Relaxed surfaces of AuZnF7 (Imma)

Miller indices refer to the conventional cell with roughly a = 7.2 Å, b = 11.2 Å, c = 6.9 Å. A slab's termination, or an adsorbate's site, needn't be the most stable one. Unless it was free, the lattice is the bulk crystal's, which may come from another functional.

A (001) slab (8 Au, 56 F and 8 Zn atoms), relaxed in r2SCAN+rVV10 with the first 46 atoms held:
72
Lattice="7.1193 0 0 0 11.0855 0 0 0 30.9639" pbc="T T F"
F 2.212 6.909 12.126
F 4.907 6.909 12.126
F 2.212 9.719 12.126
F 4.907 9.719 12.126
Au 3.56 0 12.245
Au 3.56 5.543 12.245
F 2.212 1.366 12.364
F 4.907 1.366 12.364
F 2.212 4.177 12.364
F 4.907 4.177 12.364
F 0 2.771 13.262
F 0 5.695 13.583
F 0 10.934 13.583
Zn 1.78 2.771 13.864
Zn 5.339 2.771 13.864
F 3.56 5.695 14.144
F 3.56 10.934 14.144
F 3.56 2.771 14.465
F 1.347 1.366 15.363
F 5.772 1.366 15.363
F 1.347 4.177 15.363
F 5.772 4.177 15.363
Au 0 0 15.482
Au 0 5.543 15.482
F 1.347 6.909 15.601
F 5.772 6.909 15.601
F 1.347 9.719 15.601
F 5.772 9.719 15.601
F 3.56 8.314 16.499
F 3.56 0.152 16.82
F 3.56 5.391 16.82
Zn 1.78 8.314 17.1
Zn 5.339 8.314 17.1
F 0 0.152 17.38
F 0 5.391 17.38
F 0 8.314 17.702
F 2.212 6.909 18.6
F 4.907 6.909 18.6
F 2.212 9.719 18.6
F 4.907 9.719 18.6
Au 3.56 0 18.719
Au 3.56 5.543 18.719
F 2.212 1.366 18.837
F 4.907 1.366 18.837
F 2.212 4.177 18.837
F 4.907 4.177 18.837
F 0 10.718 6.919
F 1.326 0.929 8.817
F 5.794 0.929 8.817
Au 0 10.689 8.804
F 1.375 9.292 8.855
F 5.745 9.292 8.855
F 3.56 8.205 10.11
F 3.56 0.09 10.349
F 3.56 5.383 10.351
Zn 1.76 8.412 10.62
Zn 5.359 8.412 10.62
F 0 10.549 10.728
F 0 7.792 10.873
F 0 2.25 20.091
F 0 5.007 20.236
Zn 1.76 2.869 20.344
Zn 5.359 2.869 20.344
F 3.56 5.633 20.615
F 3.56 10.926 20.612
F 3.56 2.662 20.854
F 1.375 3.749 22.109
F 5.745 3.749 22.109
F 1.326 6.472 22.147
F 5.794 6.472 22.147
Au 0 5.146 22.16
F 0 5.175 24.045

A (101) slab (6 Au, 42 F and 6 Zn atoms), relaxed in r2SCAN+rVV10 with the first 21 atoms held:
54
Lattice="7.3396 0 0 -1.032 7.2667 0 0 0 28.3505" pbc="T T F"
F 3.969 0.344 11.662
F 1.903 2.424 11.899
F 5.286 5.858 11.899
F 6.61 1.244 12.31
F 4.488 3.086 12.31
F 2.529 4.998 12.486
F 0.406 6.84 12.486
Au 2.855 3.289 13.304
Zn 2.339 6.922 13.304
Au 6.008 6.922 13.304
F 3.181 1.58 14.123
F 4.271 7.005 14.123
F 1.222 3.492 14.298
F 6.439 5.334 14.298
F 0.424 0.72 14.709
F 3.807 4.154 14.709
F 1.741 6.233 14.947
Zn 0.612 4.933 15.699
F -0.516 3.633 16.451
F 1.833 1.88 16.689
F 4.757 5.713 16.689
F 2.671 2.794 7.011
F 5.544 6.67 7.011
F 1.772 0.046 7.497
F 2.951 5.394 7.497
F -0.14 1.982 7.768
F 5.136 3.773 7.768
Au 0.166 0.204 8.463
Au 3.332 3.826 8.463
Zn -0.428 3.734 8.796
F 1.534 3.899 9.164
F -0.541 5.701 9.164
F 5.84 0.354 9.462
F 3.715 2.199 9.462
F 1.085 0.999 9.926
F 3.99 4.848 9.926
F 6.295 3.024 10.386
Zn 5.091 1.638 10.895
F 2.125 4.531 17.088
F 0.001 6.374 17.088
F 6.409 1.017 17.283
F 4.291 2.855 17.283
Au 2.551 2.945 18.092
Zn 6.223 2.942 18.086
Au 5.711 6.573 18.092
F 0.813 3.024 18.907
F 6.033 4.863 18.907
F 2.976 1.372 19.113
F 4.093 6.772 19.113
F 0.349 0.175 19.497
F 3.278 4.004 19.497
F 5.625 2.253 19.743
Zn 4.512 0.97 20.458
F 3.762 0.106 21.765

A (101) slab (10 Au, 70 F and 10 Zn atoms), relaxed in r2SCAN+rVV10 with the first 36 atoms held:
90
Lattice="7.3396 0 0 -1.032 7.2667 0 0 0 37.9295" pbc="T T F"
F 1.222 3.492 14.298
F 6.439 5.334 14.298
F 0.424 0.72 14.709
F 3.807 4.154 14.709
F 1.741 6.233 14.947
Zn 0.612 4.933 15.699
F -0.516 3.633 16.451
F 1.833 1.88 16.689
F 4.757 5.713 16.689
F 2.125 4.532 17.099
F 0.003 6.374 17.099
F 6.416 1.02 17.275
F 4.293 2.862 17.275
Au 2.556 2.944 18.094
Zn 6.225 2.944 18.094
Au 5.709 6.578 18.094
F 0.818 3.027 18.912
F 6.035 4.869 18.912
F 2.986 1.356 19.088
F 4.077 6.781 19.088
F 0.354 0.176 19.498
F 3.278 4.008 19.498
F 5.628 2.256 19.736
Zn 4.499 0.955 20.488
F 2.338 6.922 21.241
F 1.305 1.735 21.478
F 4.688 5.169 21.478
F 6.012 0.554 21.889
F 3.889 2.397 21.889
F 1.931 4.308 22.065
F -0.192 6.151 22.065
Au 2.257 2.6 22.883
Zn 1.741 6.233 22.883
Au 5.41 6.233 22.883
F 2.583 0.891 23.702
F 3.673 6.315 23.702
F 2.668 2.797 7.02
F 5.548 6.668 7.02
F 1.775 0.048 7.513
F 2.952 5.397 7.513
F -0.141 1.982 7.779
F 5.136 3.772 7.779
Au 0.165 0.204 8.473
Au 3.332 3.826 8.473
Zn -0.428 3.735 8.807
F 1.534 3.899 9.175
F -0.541 5.7 9.175
F 5.837 0.352 9.468
F 3.714 2.195 9.468
F 1.08 1 9.939
F 3.992 4.844 9.939
F 6.296 3.026 10.399
Zn 5.092 1.639 10.9
F 3.969 0.345 11.664
F 1.899 2.45 11.893
F 5.313 5.858 11.893
F 6.615 1.235 12.314
F 4.479 3.089 12.314
F 2.532 5.004 12.49
F 0.412 6.844 12.49
Au 2.853 3.295 13.305
Zn 2.345 6.929 13.311
Au 6.015 6.921 13.305
F 3.175 1.585 14.117
F 4.277 6.999 14.117
F 0.625 2.801 23.874
F 5.839 4.646 23.874
F 7.162 0.032 24.285
F 3.21 3.462 24.285
F 1.137 5.538 24.516
Zn 0.011 4.24 25.271
F 6.222 2.94 26.02
F 1.22 1.177 26.274
F 4.147 5.007 26.274
F 1.522 3.83 26.658
F -0.607 5.679 26.658
F 5.797 0.317 26.855
F 3.685 2.151 26.855
Au 1.946 2.248 27.668
Zn 5.62 2.247 27.654
Au 5.106 5.876 27.668
F 0.209 2.334 28.483
F 5.435 4.168 28.483
F 2.37 0.679 28.695
F 3.492 6.075 28.695
F 2.681 3.312 29.064
F 6.056 6.753 29.064
F 5.023 1.559 29.312
Zn 3.913 0.28 30.034
F 2.127 6.678 31.334
